Relaxed structures from a DFT study of Ni on Al's site in GaAl7N8 (Cm)

They can include metastable forms and reference structures, such as a clean host or a free molecule. Learned potentials proposed many of the starting structures, and made any amorphous part.

A periodic cell (Al27Ga4N32Ni, charge +2, net moment 1 μB), relaxed in HSE06:
64
Lattice="-5.0094 -6.2314 -5.3961 5.0094 -6.2314 5.3961 -5.0098 -6.2314 5.3975" pbc="T T T"
Al -5.004 -7.832 -2.724
Al -2.52 -9.364 -1.76
N -4.396 -9.348 -1.83
N -4.377 -6.229 -1.779
Ni -2.5 -6.228 -1.77
Ga -5.029 -9.351 0.007
N -6.978 -9.347 0.008
N -1.911 -9.346 0.009
Al -0.005 -9.339 -0.001
N -1.999 -6.229 0
N -1.91 -3.111 0.008
Al -0.004 -3.118 -0.001
Al -5.007 -6.229 0.068
Al -7.536 -10.924 0.85
N -4.4 -10.936 0.922
Al -2.497 -10.909 0.909
N 0.607 -10.873 0.91
N -4.404 -7.768 0.929
Al -2.527 -7.835 0.935
N 0.598 -7.811 0.918
Al -2.527 -4.622 0.934
N 0.598 -4.647 0.918
N 0.607 -1.584 0.91
N -6.927 -13.964 2.692
Al -4.959 -14.002 2.697
N -1.886 -14.011 2.713
N -6.928 -10.957 2.691
Al -4.959 -10.919 2.698
N -1.886 -10.91 2.713
Al 0.005 -10.858 2.672
Al -5.013 -7.793 2.711
N -1.909 -7.793 2.704
Al -0.009 -7.776 2.703
N -1.908 -4.664 2.703
Al -0.008 -4.68 2.703
N -4.43 -15.56 3.597
Al -2.512 -15.573 3.597
N -4.377 -12.46 3.57
Al -2.478 -12.461 3.61
N -4.43 -9.36 3.597
Al -2.513 -9.347 3.598
N 0.613 -9.34 3.566
Al 2.489 -9.325 3.635
N -4.4 -6.229 3.557
Al -2.502 -6.228 3.584
N 0.589 -6.228 3.595
Al 2.483 -6.229 3.596
Ga -4.984 -12.46 5.394
N -1.894 -12.46 5.405
N -1.968 -9.341 5.405
Ga -0.019 -9.339 5.403
N -1.907 -6.229 5.381
Al 0.001 -6.229 5.39
N 3.041 -6.229 5.391
Ga 4.986 -6.229 5.384
Al -2.526 -7.765 6.247
Al -2.505 -14.017 6.306
Al -2.504 -10.903 6.306
N 0.606 -10.921 6.325
N 0.61 -7.753 6.318
Al 2.512 -7.78 6.304
N -1.907 -14.034 8.101
N -1.906 -10.887 8.101
Al -0.002 -10.896 8.107

A periodic cell (Al27Ga4N32Ni, charge +1, net moment 2 μB), relaxed in HSE06:
64
Lattice="-5.0094 -6.2314 -5.3961 5.0094 -6.2314 5.3961 -5.0098 -6.2314 5.3975" pbc="T T T"
Al -4.988 -7.829 -2.714
N -4.385 -9.357 -1.83
Al -2.494 -9.366 -1.785
N -4.404 -6.23 -1.779
Ni -2.489 -6.23 -1.804
Al -5.005 -12.462 0.003
Ga -5.02 -9.352 0.005
N -1.904 -9.35 0.006
N -6.97 -9.343 0
N -1.997 -6.23 0.016
N -1.904 -3.11 0.006
Al -5.005 -6.23 0.058
Al -7.515 -10.912 0.88
N -4.394 -10.936 0.927
Al -2.493 -10.906 0.907
N 0.616 -10.873 0.913
N -4.399 -7.767 0.929
Al -2.514 -7.823 0.922
N 0.604 -7.811 0.915
Al -2.514 -4.637 0.922
N 0.604 -4.65 0.915
N 0.616 -1.587 0.913
N -6.924 -14.032 2.691
Al -4.993 -14.015 2.701
N -1.879 -14.01 2.708
N -6.924 -10.891 2.691
Al -4.993 -10.908 2.7
N -1.879 -10.913 2.709
Al 0.021 -10.863 2.682
Al -5.008 -7.793 2.711
N -1.9 -7.796 2.704
Al 0 -7.778 2.703
N -1.9 -4.665 2.704
Al 0 -4.682 2.702
N -4.415 -15.566 3.597
Al -2.504 -15.572 3.595
N -4.384 -12.461 3.561
Al -2.483 -12.462 3.605
N -4.416 -9.357 3.598
Al -2.505 -9.35 3.595
N 0.624 -9.335 3.566
Al 2.515 -9.326 3.61
N -4.388 -6.23 3.559
Al -2.49 -6.23 3.59
N 0.592 -6.23 3.601
Al 2.493 -6.23 3.594
Al -5.007 -15.574 5.395
Ga -5.004 -12.462 5.387
N -1.896 -12.461 5.401
Al -5.007 -9.349 5.396
N -1.961 -9.349 5.396
Ga -0.01 -9.339 5.401
N -1.904 -6.23 5.392
N 3.05 -6.23 5.396
Ga 4.999 -6.23 5.389
Al -2.498 -14.017 6.308
Al -2.498 -10.906 6.308
N 0.61 -10.925 6.325
Al -2.506 -7.779 6.276
N 0.616 -7.756 6.324
Al 2.517 -7.786 6.303
N -1.9 -14.014 8.101
N -1.9 -10.909 8.101
Al 0.001 -10.899 8.107

A periodic cell (Al27Ga4N32Ni, net moment 3 μB), relaxed in HSE06:
64
Lattice="-5.0094 -6.2314 -5.3961 5.0094 -6.2314 5.3961 -5.0098 -6.2314 5.3975" pbc="T T T"
Al -5.006 -7.793 -2.698
N -4.387 -9.348 -1.835
Al -2.491 -9.347 -1.795
N -4.459 -6.23 -1.793
Ni -2.512 -6.23 -1.804
Al -2.491 -3.113 -1.795
Al -5.008 -12.462 0.003
N -1.958 -12.461 0
Ga -0.006 -12.461 0
N -6.969 -9.345 -0.001
Ga -5.018 -9.348 0.002
N -1.906 -9.348 0.004
Al 0.002 -9.344 0.002
N -1.945 -6.23 0.036
N -1.906 -3.112 0.004
Al 0.002 -3.116 0.002
Al -7.512 -10.91 0.902
N -4.391 -10.936 0.919
Al -2.497 -10.901 0.908
N 0.614 -10.872 0.918
N -4.398 -7.76 0.925
Al -2.505 -7.8 0.909
N 0.616 -7.821 0.922
Al -2.505 -4.66 0.909
N 0.616 -4.64 0.922
N 0.614 -1.588 0.918
N -6.892 -14.047 2.685
Al -4.995 -14.017 2.703
N -1.899 -14.026 2.702
N -6.891 -10.876 2.685
Al -4.995 -10.906 2.702
N -1.898 -10.897 2.702
Al 0.004 -10.898 2.698
Al -5.009 -7.79 2.707
N -1.9 -7.793 2.704
Al 0.001 -7.787 2.701
N -1.901 -4.667 2.704
Al 0 -4.673 2.701
N -4.412 -15.577 3.601
Al -2.51 -15.577 3.594
N -4.375 -12.461 3.563
Al -2.473 -12.461 3.601
N -4.413 -9.346 3.601
Al -2.51 -9.346 3.594
N 0.622 -9.344 3.561
N -4.387 -6.23 3.561
Al -2.487 -6.23 3.593
N 0.592 -6.23 3.598
Al 2.496 -6.23 3.594
Ga -5.008 -12.462 5.396
N -1.908 -12.461 5.41
Al -0.001 -12.462 5.41
N -1.959 -9.346 5.395
Ga -0.009 -9.344 5.398
N -1.907 -6.23 5.396
Al -2.499 -14.018 6.309
Al -2.499 -10.905 6.309
N 0.611 -10.932 6.322
Al -2.503 -7.781 6.298
N 0.618 -7.756 6.315
Al 2.512 -7.791 6.304
N -1.901 -14.015 8.105
N -1.901 -10.908 8.105
Al 0 -10.902 8.103

A periodic cell (Al27Ga4N32Ni, charge -1, net moment 2 μB), relaxed in HSE06:
64
Lattice="-5.0094 -6.2314 -5.3961 5.0094 -6.2314 5.3961 -5.0098 -6.2314 5.3975" pbc="T T T"
Al -5.005 -7.778 -2.69
N -4.384 -9.344 -1.835
Al -2.482 -9.348 -1.814
Ni -2.494 -6.26 -1.794
N -4.528 -6.23 -1.79
Al -2.483 -3.127 -1.804
Al -5.006 -12.46 0.003
N -1.951 -12.458 -0.001
Ga 0.001 -12.46 0.001
N -6.964 -9.336 -0.005
Ga -5.016 -9.342 -0.002
N -1.903 -9.339 0.001
Al -5.006 -6.226 0.001
Ga -0.016 -6.225 0.007
N -1.9 -3.111 0.007
N -1.929 -6.213 0.13
Al -7.506 -10.904 0.918
N -4.389 -10.932 0.912
Al -2.5 -10.895 0.9
N 0.611 -10.872 0.919
N -4.402 -7.759 0.929
Al -2.501 -7.781 0.919
N 0.618 -7.821 0.926
Al -2.504 -4.662 0.921
N 0.621 -4.634 0.927
N 0.609 -1.586 0.916
N -6.865 -14.129 2.617
Al -5.009 -14.026 2.69
N -1.91 -14.028 2.695
Al -5.016 -10.903 2.698
N -1.909 -10.894 2.69
Al 0.007 -10.913 2.709
N -6.875 -10.824 2.653
Al -5.01 -7.788 2.707
N -1.898 -7.8 2.719
Al 0.002 -7.794 2.703
N -1.899 -4.653 2.724
Al 0 -4.664 2.702
N -4.412 -15.581 3.604
Al -2.513 -15.569 3.599
N -4.386 -12.464 3.562
Al -2.475 -12.46 3.599
Al -2.514 -9.353 3.589
N -4.412 -9.342 3.601
N 0.624 -9.345 3.561
N -4.382 -6.23 3.562
Al -2.482 -6.227 3.595
N 0.587 -6.229 3.595
Al 2.493 -6.234 3.597
Al -5.004 -15.574 5.402
N -1.916 -12.463 5.415
N -1.955 -9.361 5.376
Al -5.004 -9.347 5.4
Ga -0.008 -9.345 5.393
N -1.903 -6.231 5.396
Al -2.501 -14.017 6.313
Al -2.499 -10.906 6.309
N 0.605 -10.925 6.327
Al -2.5 -7.796 6.295
N 0.625 -7.756 6.303
Al 2.512 -7.79 6.298
N -1.9 -14.006 8.109
N -1.899 -10.927 8.107
Al 0 -10.904 8.104

A periodic cell (Al27Ga4N32Ni, charge -2, net moment 1 μB), relaxed in HSE06:
64
Lattice="-5.0094 -6.2314 -5.3961 5.0094 -6.2314 5.3961 -5.0098 -6.2314 5.3975" pbc="T T T"
Ga -5.006 -6.237 -5.384
Al -5.005 -7.784 -2.676
N -4.402 -9.364 -1.829
Al -2.494 -9.306 -1.8
N -4.639 -6.237 -1.777
Al -2.48 -3.161 -1.809
Ni -2.61 -6.482 -1.697
N -1.95 -12.467 0.007
Ga -5.028 -9.355 0.01
N -1.899 -9.358 0.01
Al 0.004 -9.352 0.01
N -6.975 -9.342 -0.009
Al -5.013 -6.238 0.009
Ga -0.021 -6.232 -0.002
N -1.903 -3.118 0.008
Al 0 -3.126 0.008
N -1.903 -6.218 0.181
N -4.381 -10.95 0.91
Al -7.498 -10.92 0.94
Al -2.497 -10.901 0.905
N 0.614 -10.879 0.922
N -4.413 -7.773 0.945
Al -2.508 -7.781 0.887
N 0.622 -7.835 0.931
Al -2.503 -4.676 0.913
N 0.625 -4.637 0.933
N 0.611 -1.599 0.922
N -6.823 -14.181 2.583
N -6.85 -10.791 2.627
Al -5.001 -14.027 2.692
N -1.919 -14.048 2.688
Al -5.034 -10.919 2.703
N -1.912 -10.897 2.688
Al 0.012 -10.924 2.717
Al -5.024 -7.806 2.718
N -1.91 -7.814 2.719
Al -0.013 -7.802 2.7
N -1.907 -4.657 2.727
Al -0.009 -4.677 2.702
N -4.408 -15.591 3.613
Al -2.517 -15.577 3.601
N -4.355 -12.471 3.564
Al -2.439 -12.47 3.61
N -4.409 -9.352 3.614
Al -2.518 -9.364 3.586
N 0.619 -9.348 3.564
N -4.391 -6.238 3.564
Al -2.489 -6.237 3.585
N 0.58 -6.239 3.597
Al 2.487 -6.237 3.606
N -1.93 -12.467 5.445
N -1.961 -9.368 5.372
Ga -0.014 -9.354 5.397
N -1.909 -6.24 5.383
Al -0.007 -6.238 5.401
Al -2.5 -14.029 6.326
Al -2.498 -10.905 6.328
N 0.602 -10.933 6.339
Al -2.493 -7.796 6.306
N 0.634 -7.761 6.297
Al 2.515 -7.804 6.297
N -1.911 -14.007 8.127
N -1.913 -10.931 8.129
Al -0.018 -10.903 8.113

A periodic cell (Al27Ga4N32Ni, charge +3), relaxed in HSE06:
64
Lattice="-5.0094 -6.2314 -5.3961 5.0094 -6.2314 5.3961 -5.0098 -6.2314 5.3975" pbc="T T T"
Al -5.003 -7.853 -2.727
N -4.399 -9.354 -1.822
N -4.323 -6.221 -1.794
Ni -2.523 -6.222 -1.8
Al -2.533 -9.391 -1.735
N -1.983 -6.221 -0.119
Al -5.007 -12.452 0.004
N -1.973 -12.455 0.003
N -6.978 -9.356 0.023
N -1.906 -9.354 0.018
Ga -5.034 -9.349 0.013
Al 0 -9.333 0
N -1.905 -3.089 0.017
Al -7.555 -10.93 0.845
N -4.413 -10.926 0.94
Al -2.503 -10.912 0.921
N 0.602 -10.867 0.915
Al -2.541 -7.858 0.921
N -4.404 -7.764 0.93
N 0.594 -7.801 0.917
Al -2.542 -4.585 0.921
N 0.593 -4.643 0.918
N 0.6 -1.577 0.915
Al -4.923 -13.993 2.722
N -1.875 -14.008 2.724
Al -4.923 -10.915 2.723
N -1.874 -10.898 2.723
Al 0.007 -10.821 2.668
Al -5.011 -7.781 2.719
N -1.909 -7.777 2.681
Al -0.008 -7.763 2.702
N -1.908 -4.668 2.68
Al -0.007 -4.683 2.703
N -6.939 -13.925 2.765
N -6.938 -10.982 2.764
N -4.423 -15.558 3.6
Al -2.507 -15.576 3.603
N -4.345 -12.454 3.573
Al -2.452 -12.452 3.617
N -4.423 -9.348 3.598
Al -2.507 -9.331 3.605
N 0.61 -9.321 3.575
N -4.402 -6.221 3.565
Al -2.509 -6.222 3.577
N 0.586 -6.223 3.603
Al 2.482 -6.221 3.602
Al 2.476 -9.286 3.661
Ga -4.927 -12.453 5.382
N -1.882 -12.454 5.416
Al -5.008 -9.342 5.396
N -1.968 -9.318 5.421
Ga -0.024 -9.327 5.41
N -1.908 -6.222 5.384
Ga 4.977 -6.222 5.387
Al 0.003 -12.454 5.489
Al -2.547 -7.745 6.242
Al -2.505 -14.019 6.312
Al -2.506 -10.887 6.31
N 0.605 -10.913 6.326
Al 2.504 -7.764 6.319
N 0.595 -7.747 6.335
N -1.906 -14.029 8.104
N -1.906 -10.878 8.102
Al -0.002 -10.893 8.115

A periodic cell (Al27Ga4N32Ni, charge -3), relaxed in HSE06:
64
Lattice="-5.0094 -6.2314 -5.3961 5.0094 -6.2314 5.3961 -5.0098 -6.2314 5.3975" pbc="T T T"
Ga -5.008 -6.239 -5.384
Al -4.89 -7.756 -2.659
Ni -2.863 -6.644 -2.052
Al -7.487 -9.35 -1.792
N -4.421 -9.409 -1.819
Al -2.511 -9.259 -1.789
Al -2.481 -3.159 -1.804
N -4.748 -6.163 -1.732
N -1.948 -12.463 0.009
Ga -5.033 -9.364 0.014
N -1.897 -9.358 0.017
N -6.973 -9.349 0.008
Ga -0.047 -6.242 -0.03
N -1.907 -3.133 0.007
Al -0.008 -3.145 -0.005
N -1.916 -6.233 0.14
N -4.383 -10.955 0.915
Al -2.503 -10.898 0.908
N 0.6 -10.875 0.922
Al -2.509 -7.772 0.873
N 0.616 -7.836 0.931
Al -2.504 -4.701 0.898
N 0.614 -4.649 0.928
N 0.57 -1.622 0.876
Al -7.51 -10.945 0.97
N -4.418 -7.776 0.952
N -6.704 -14.219 2.594
N -6.837 -10.779 2.638
N -1.879 -14.054 2.694
Al -4.924 -14.022 2.706
Al -5.026 -10.934 2.712
N -1.921 -10.863 2.684
Al -0.002 -10.89 2.716
Al -5.023 -7.807 2.725
N -1.913 -7.81 2.716
Al -0.016 -7.799 2.697
N -1.907 -4.673 2.719
Al -0.017 -4.693 2.695
N -4.365 -15.597 3.627
N -4.303 -12.464 3.571
Al -2.365 -12.464 3.616
N -4.411 -9.356 3.607
Al -2.524 -9.348 3.607
N 0.62 -9.331 3.57
N -4.392 -6.234 3.564
Al -2.49 -6.239 3.592
N 0.582 -6.248 3.596
Al 2.488 -6.225 3.608
Al -5.002 -15.58 5.401
Al -0.009 -12.455 5.442
N -1.97 -9.347 5.396
Ga -0.023 -9.34 5.41
N -1.897 -6.236 5.382
Al 0.003 -6.245 5.404
N -1.931 -12.464 5.478
Al -2.509 -14.031 6.333
Al -2.509 -10.893 6.338
N 0.669 -7.758 6.294
Al 2.548 -7.808 6.309
N 0.599 -10.919 6.357
Al -2.528 -7.743 6.39
N -1.911 -14.001 8.135
N -1.915 -10.915 8.14
Al -0.016 -10.887 8.127

A periodic cell (Al27Ga4N32Ni, charge +3), relaxed in DD-RSH-CAM:
64
Lattice="-5.0094 -6.2314 -5.3961 5.0094 -6.2314 5.3961 -5.0098 -6.2314 5.3975" pbc="T T T"
Al -5.006 -7.86 -2.732
N -4.4 -9.354 -1.822
N -4.328 -6.222 -1.795
Ni -2.527 -6.222 -1.796
Al -2.537 -9.396 -1.733
N -1.989 -6.222 -0.131
Al -5.005 -12.454 0.003
N -1.972 -12.452 0.003
N -6.977 -9.355 0.024
Ga -5.032 -9.35 0.016
N -1.908 -9.354 0.017
Al 0.001 -9.334 0.002
N -1.909 -3.09 0.017
Al 0 -3.109 0.002
Al -7.557 -10.929 0.841
N -4.412 -10.93 0.941
Al -2.504 -10.913 0.921
N 0.603 -10.867 0.916
Al -2.542 -7.861 0.924
N -4.403 -7.762 0.929
N 0.595 -7.803 0.918
Al -2.542 -4.583 0.924
N 0.595 -4.64 0.917
N 0.603 -1.576 0.916
Al -4.918 -13.99 2.722
N -1.875 -14.009 2.724
Al -4.919 -10.916 2.722
N -1.875 -10.898 2.725
Al 0.004 -10.816 2.665
Al -5.01 -7.783 2.717
N -1.906 -7.775 2.682
Al -0.006 -7.761 2.702
N -1.907 -4.669 2.682
Al -0.006 -4.683 2.7
N -6.943 -13.918 2.77
N -6.943 -10.988 2.77
N -4.425 -15.557 3.601
Al -2.508 -15.577 3.605
N -4.343 -12.453 3.571
Al -2.453 -12.454 3.615
N -4.425 -9.35 3.602
Al -2.508 -9.329 3.604
N 0.609 -9.321 3.574
N -4.4 -6.222 3.563
Al -2.508 -6.222 3.578
N 0.588 -6.221 3.601
Al 2.483 -6.223 3.601
Al 2.473 -9.279 3.663
Ga -4.919 -12.454 5.382
N -1.882 -12.453 5.412
N -1.968 -9.321 5.42
Ga -0.023 -9.325 5.411
N -1.909 -6.222 5.386
Ga 4.978 -6.222 5.385
Al 0.003 -12.453 5.495
Al -2.547 -7.747 6.237
Al -2.506 -14.019 6.312
Al -2.505 -10.887 6.313
N 0.607 -10.912 6.325
Al 2.507 -7.762 6.317
N 0.598 -7.746 6.338
N -1.903 -14.03 8.102
N -1.903 -10.877 8.103
Al -0.001 -10.893 8.113

A periodic cell (Al27Ga4N32Ni, charge +2, net moment 1 μB), relaxed in DD-RSH-CAM:
64
Lattice="-5.0094 -6.2314 -5.3961 5.0094 -6.2314 5.3961 -5.0098 -6.2314 5.3975" pbc="T T T"
Al -5.019 -7.847 -2.736
N -4.4 -9.35 -1.831
Al -2.532 -9.384 -1.759
N -4.459 -6.229 -1.809
Ni -2.47 -6.228 -1.726
N -6.974 -9.346 0.003
Ga -5.026 -9.347 0.006
N -1.911 -9.345 0.007
Al -0.001 -9.337 -0.002
N -1.959 -6.229 0.039
N -1.911 -3.112 0.007
Al -0.001 -3.121 -0.002
Al -7.54 -10.914 0.85
N -4.401 -10.935 0.92
Al -2.503 -10.91 0.903
N 0.603 -10.871 0.908
N -4.403 -7.766 0.928
Al -2.522 -7.828 0.938
N 0.604 -7.816 0.922
Al -2.522 -4.63 0.938
N 0.604 -4.641 0.922
N 0.603 -1.587 0.908
N -6.911 -14.019 2.681
Al -4.944 -14.003 2.695
N -1.898 -14.016 2.707
N -6.911 -10.902 2.681
Al -4.945 -10.917 2.695
N -1.898 -10.904 2.707
Al -0.009 -10.842 2.661
Al -5.008 -7.788 2.709
N -1.905 -7.793 2.708
Al -0.006 -7.778 2.702
N -1.904 -4.665 2.708
Al -0.005 -4.679 2.702
N -4.43 -15.564 3.594
Al -2.513 -15.577 3.598
N -4.384 -12.46 3.571
Al -2.481 -12.46 3.604
N -4.43 -9.357 3.594
Al -2.514 -9.343 3.598
N 0.61 -9.339 3.565
Al 2.478 -9.305 3.637
N -4.396 -6.229 3.557
Al -2.5 -6.229 3.588
N 0.586 -6.229 3.596
Al 2.48 -6.229 3.599
Ga -4.971 -12.46 5.411
N -1.897 -12.46 5.403
N -1.964 -9.343 5.399
Ga -0.017 -9.342 5.402
N -1.909 -6.229 5.39
Al 0.002 -6.229 5.394
N 3.044 -6.229 5.391
Ga 4.99 -6.229 5.383
Al -0.002 -12.46 5.478
Al -2.531 -7.776 6.246
Al -2.509 -14.025 6.305
Al -2.509 -10.896 6.305
N 0.607 -10.923 6.324
N 0.608 -7.754 6.316
Al 2.506 -7.779 6.299
N -1.902 -14.026 8.098
N -1.902 -10.894 8.098
Al 0.002 -10.9 8.105

A periodic cell (Al27Ga4N32Ni, charge +1, net moment 2 μB), relaxed in DD-RSH-CAM:
64
Lattice="-5.0094 -6.2314 -5.3961 5.0094 -6.2314 5.3961 -5.0098 -6.2314 5.3975" pbc="T T T"
Al -5.008 -7.861 -2.731
N -4.383 -9.356 -1.832
Al -2.493 -9.369 -1.79
N -4.506 -6.23 -1.791
Ni -2.427 -6.23 -1.806
N -6.913 -12.461 0.004
Al -5.001 -12.461 0.004
N -6.966 -9.345 -0.001
Ga -5.015 -9.347 0.003
N -1.902 -9.346 0.006
N -1.974 -6.23 0.022
N -1.902 -3.115 0.006
Al -7.517 -10.905 0.885
N -4.396 -10.933 0.922
Al -2.501 -10.905 0.9
N 0.613 -10.872 0.913
N -4.4 -7.766 0.932
Al -2.512 -7.809 0.921
N 0.609 -7.815 0.92
Al -2.512 -4.652 0.921
N 0.609 -4.646 0.92
N 0.613 -1.588 0.913
N -6.911 -14.037 2.69
Al -4.984 -14.021 2.695
N -1.889 -14.015 2.707
N -6.911 -10.886 2.69
Al -4.984 -10.902 2.695
N -1.889 -10.908 2.707
Al 0.001 -10.831 2.665
Al -5.002 -7.788 2.713
N -1.895 -7.793 2.705
Al 0.006 -7.78 2.703
N -1.895 -4.667 2.705
Al 0.006 -4.68 2.703
N -4.417 -15.57 3.598
Al -2.51 -15.581 3.598
N -4.395 -12.461 3.562
Al -2.491 -12.462 3.602
N -4.417 -9.353 3.599
Al -2.51 -9.342 3.598
N 0.626 -9.335 3.564
Al 2.517 -9.323 3.606
N -4.385 -6.23 3.564
Al -2.49 -6.23 3.595
N 0.591 -6.23 3.599
Al 2.495 -6.23 3.594
Al -5.003 -15.571 5.397
Ga -4.995 -12.462 5.402
N -1.899 -12.462 5.403
Al -5.003 -9.352 5.398
N -1.957 -9.347 5.395
Ga -0.006 -9.344 5.399
N 3.051 -6.23 5.396
Ga 5 -6.23 5.391
Al -0.002 -12.461 5.48
Al -2.502 -14.024 6.309
Al -2.502 -10.899 6.309
N 0.609 -10.925 6.328
Al -2.508 -7.787 6.281
N 0.613 -7.759 6.318
Al 2.509 -7.787 6.295
N -1.893 -14.013 8.099
N -1.893 -10.91 8.1
Al 0.007 -10.904 8.109

A periodic cell (Al27Ga4N32Ni, net moment 3 μB), relaxed in DD-RSH-CAM:
64
Lattice="-5.0094 -6.2314 -5.3961 5.0094 -6.2314 5.3961 -5.0098 -6.2314 5.3975" pbc="T T T"
Al -5.01 -7.796 -2.697
Al -2.489 -9.352 -1.797
N -4.385 -9.347 -1.837
N -4.456 -6.23 -1.798
Ni -2.51 -6.23 -1.803
Al -2.489 -3.108 -1.797
N -6.913 -12.461 0.004
Al -5.003 -12.462 0.005
N -1.955 -12.462 0.001
N -6.965 -9.343 -0.001
Ga -5.013 -9.346 0
N -1.903 -9.347 0.006
Al -5.008 -6.23 0.013
N -1.945 -6.23 0.034
N -1.903 -3.113 0.006
Al -7.514 -10.904 0.901
N -4.394 -10.934 0.921
Al -2.502 -10.903 0.906
N 0.612 -10.872 0.921
N -4.399 -7.759 0.926
Al -2.505 -7.796 0.912
N 0.615 -7.82 0.924
Al -2.505 -4.665 0.913
N 0.615 -4.64 0.924
N 0.612 -1.588 0.921
N -6.895 -14.046 2.686
Al -4.998 -14.019 2.701
N -1.902 -14.026 2.702
N -6.895 -10.877 2.686
Al -4.998 -10.904 2.701
N -1.902 -10.897 2.702
Al -0.001 -10.895 2.699
Al -5.006 -7.785 2.706
N -1.898 -7.794 2.706
Al 0.003 -7.79 2.702
N -1.898 -4.666 2.706
Al 0.003 -4.67 2.702
N -4.416 -15.579 3.599
Al -2.513 -15.577 3.596
N -4.384 -12.462 3.56
Al -2.483 -12.462 3.598
N -4.416 -9.344 3.599
Al -2.513 -9.346 3.596
N 0.624 -9.345 3.559
N -4.384 -6.23 3.561
Al -2.487 -6.23 3.596
N 0.591 -6.23 3.597
Al 2.496 -6.23 3.596
Al -5.003 -15.575 5.402
Ga -5.005 -12.461 5.399
N -1.906 -12.462 5.406
Al -5.003 -9.348 5.401
N -1.956 -9.348 5.395
Ga -0.003 -9.345 5.396
Ga 5.008 -6.23 5.395
Al -2.502 -14.018 6.306
Al -2.502 -10.905 6.306
N 0.611 -10.933 6.322
Al -2.504 -7.787 6.297
N 0.615 -7.757 6.317
Al 2.507 -7.789 6.303
N -1.899 -14.012 8.102
N -1.899 -10.911 8.102
Al 0.003 -10.907 8.102

A periodic cell (Al27Ga4N32Ni, charge -1, net moment 2 μB), relaxed in DD-RSH-CAM:
64
Lattice="-5.0094 -6.2314 -5.3961 5.0094 -6.2314 5.3961 -5.0098 -6.2314 5.3975" pbc="T T T"
Al -5.015 -7.779 -2.689
Al -2.48 -9.356 -1.815
N -4.383 -9.343 -1.838
Ni -2.494 -6.253 -1.806
N -4.551 -6.228 -1.792
Al -2.481 -3.118 -1.808
Ga -10.014 -12.46 0.003
N -6.913 -12.462 0.005
Al -5.005 -12.46 0.006
N -1.95 -12.46 -0.001
N -6.963 -9.33 -0.01
Ga -5.012 -9.341 -0.002
N -1.904 -9.34 0.003
Al 0.007 -9.343 0.007
Ga -0.01 -6.226 0.011
N -1.901 -3.112 0.007
N -1.921 -6.218 0.137
Al -7.505 -10.892 0.914
N -4.389 -10.933 0.911
Al -2.503 -10.898 0.9
N 0.611 -10.871 0.922
N -4.401 -7.757 0.93
Al -2.499 -7.778 0.922
N 0.619 -7.825 0.93
Al -2.501 -4.669 0.922
N 0.622 -4.632 0.93
N 0.61 -1.588 0.92
N -6.855 -14.151 2.615
N -6.867 -10.798 2.643
Al -5.003 -14.031 2.69
N -1.917 -14.031 2.693
Al -5.014 -10.896 2.696
N -1.916 -10.89 2.688
Al -0.002 -10.91 2.709
Al -5.009 -7.784 2.707
N -1.897 -7.801 2.722
Al 0.002 -7.796 2.704
N -1.897 -4.654 2.725
Al 0.001 -4.662 2.703
N -4.411 -15.585 3.606
Al -2.515 -15.571 3.598
N -4.39 -12.463 3.559
Al -2.477 -12.46 3.597
Al -2.516 -9.351 3.592
N -4.412 -9.338 3.603
N 0.625 -9.346 3.559
N -4.379 -6.23 3.561
Al -2.482 -6.228 3.598
N 0.586 -6.229 3.595
Al 2.493 -6.233 3.598
N -1.922 -12.462 5.416
Al -0.003 -12.458 5.396
N -1.954 -9.364 5.376
Al -5.003 -9.347 5.402
Ga -0.003 -9.348 5.392
Al -2.503 -14.017 6.312
Al -2.501 -10.905 6.309
N 0.607 -10.93 6.328
Al -2.498 -7.805 6.295
N 0.624 -7.756 6.303
Al 2.509 -7.79 6.297
N -1.899 -13.999 8.108
N -1.898 -10.932 8.106
Al 0.001 -10.907 8.104

A periodic cell (Al27Ga4N32Ni, charge -2, net moment 1 μB), relaxed in DD-RSH-CAM:
64
Lattice="-5.0094 -6.2314 -5.3961 5.0094 -6.2314 5.3961 -5.0098 -6.2314 5.3975" pbc="T T T"
Ga -5.001 -6.237 -5.387
Al -5.019 -7.788 -2.677
N -4.393 -9.359 -1.833
Al -2.486 -9.318 -1.802
N -4.67 -6.239 -1.781
Al -2.477 -3.151 -1.812
Ni -2.602 -6.456 -1.702
Ga -5.021 -9.353 0.004
N -1.897 -9.359 0.013
Al 0.008 -9.354 0.011
N -6.969 -9.334 -0.015
Ga -0.018 -6.234 0.005
N -1.901 -3.118 0.011
Al 0.006 -3.124 0.01
N -1.895 -6.222 0.211
Al -7.5 -10.906 0.934
N -4.384 -10.947 0.907
Al -2.502 -10.908 0.904
N 0.611 -10.881 0.924
N -4.414 -7.771 0.945
Al -2.507 -7.782 0.899
N 0.62 -7.838 0.934
Al -2.504 -4.68 0.919
N 0.621 -4.635 0.937
N 0.608 -1.596 0.927
N -6.82 -14.202 2.575
N -6.838 -10.763 2.611
N -1.928 -14.052 2.686
Al -5.004 -14.031 2.69
Al -5.029 -10.916 2.701
N -1.919 -10.89 2.687
Al 0.004 -10.923 2.716
Al -5.019 -7.8 2.718
N -1.905 -7.818 2.724
Al -0.008 -7.808 2.703
N -1.904 -4.659 2.732
Al -0.007 -4.672 2.704
N -4.409 -15.594 3.612
Al -2.52 -15.581 3.601
N -4.364 -12.473 3.564
Al -2.446 -12.469 3.603
Al -2.521 -9.362 3.594
N 0.623 -9.353 3.563
N -4.41 -9.348 3.613
N -4.384 -6.238 3.564
Al -2.484 -6.241 3.591
N 0.581 -6.239 3.595
Al 2.489 -6.236 3.603
N -1.937 -12.47 5.442
Al -0.012 -12.471 5.404
N -1.959 -9.376 5.375
Ga -0.01 -9.356 5.394
N -1.905 -6.237 5.392
Al -0.001 -6.237 5.401
N 3.062 -6.238 5.399
Al -2.506 -14.03 6.327
Al -2.506 -10.909 6.325
N 0.598 -10.937 6.337
Al -2.494 -7.805 6.303
N 0.629 -7.762 6.296
Al 2.507 -7.801 6.296
N -1.906 -14.001 8.124
N -1.909 -10.934 8.123
Al -0.013 -10.909 8.112
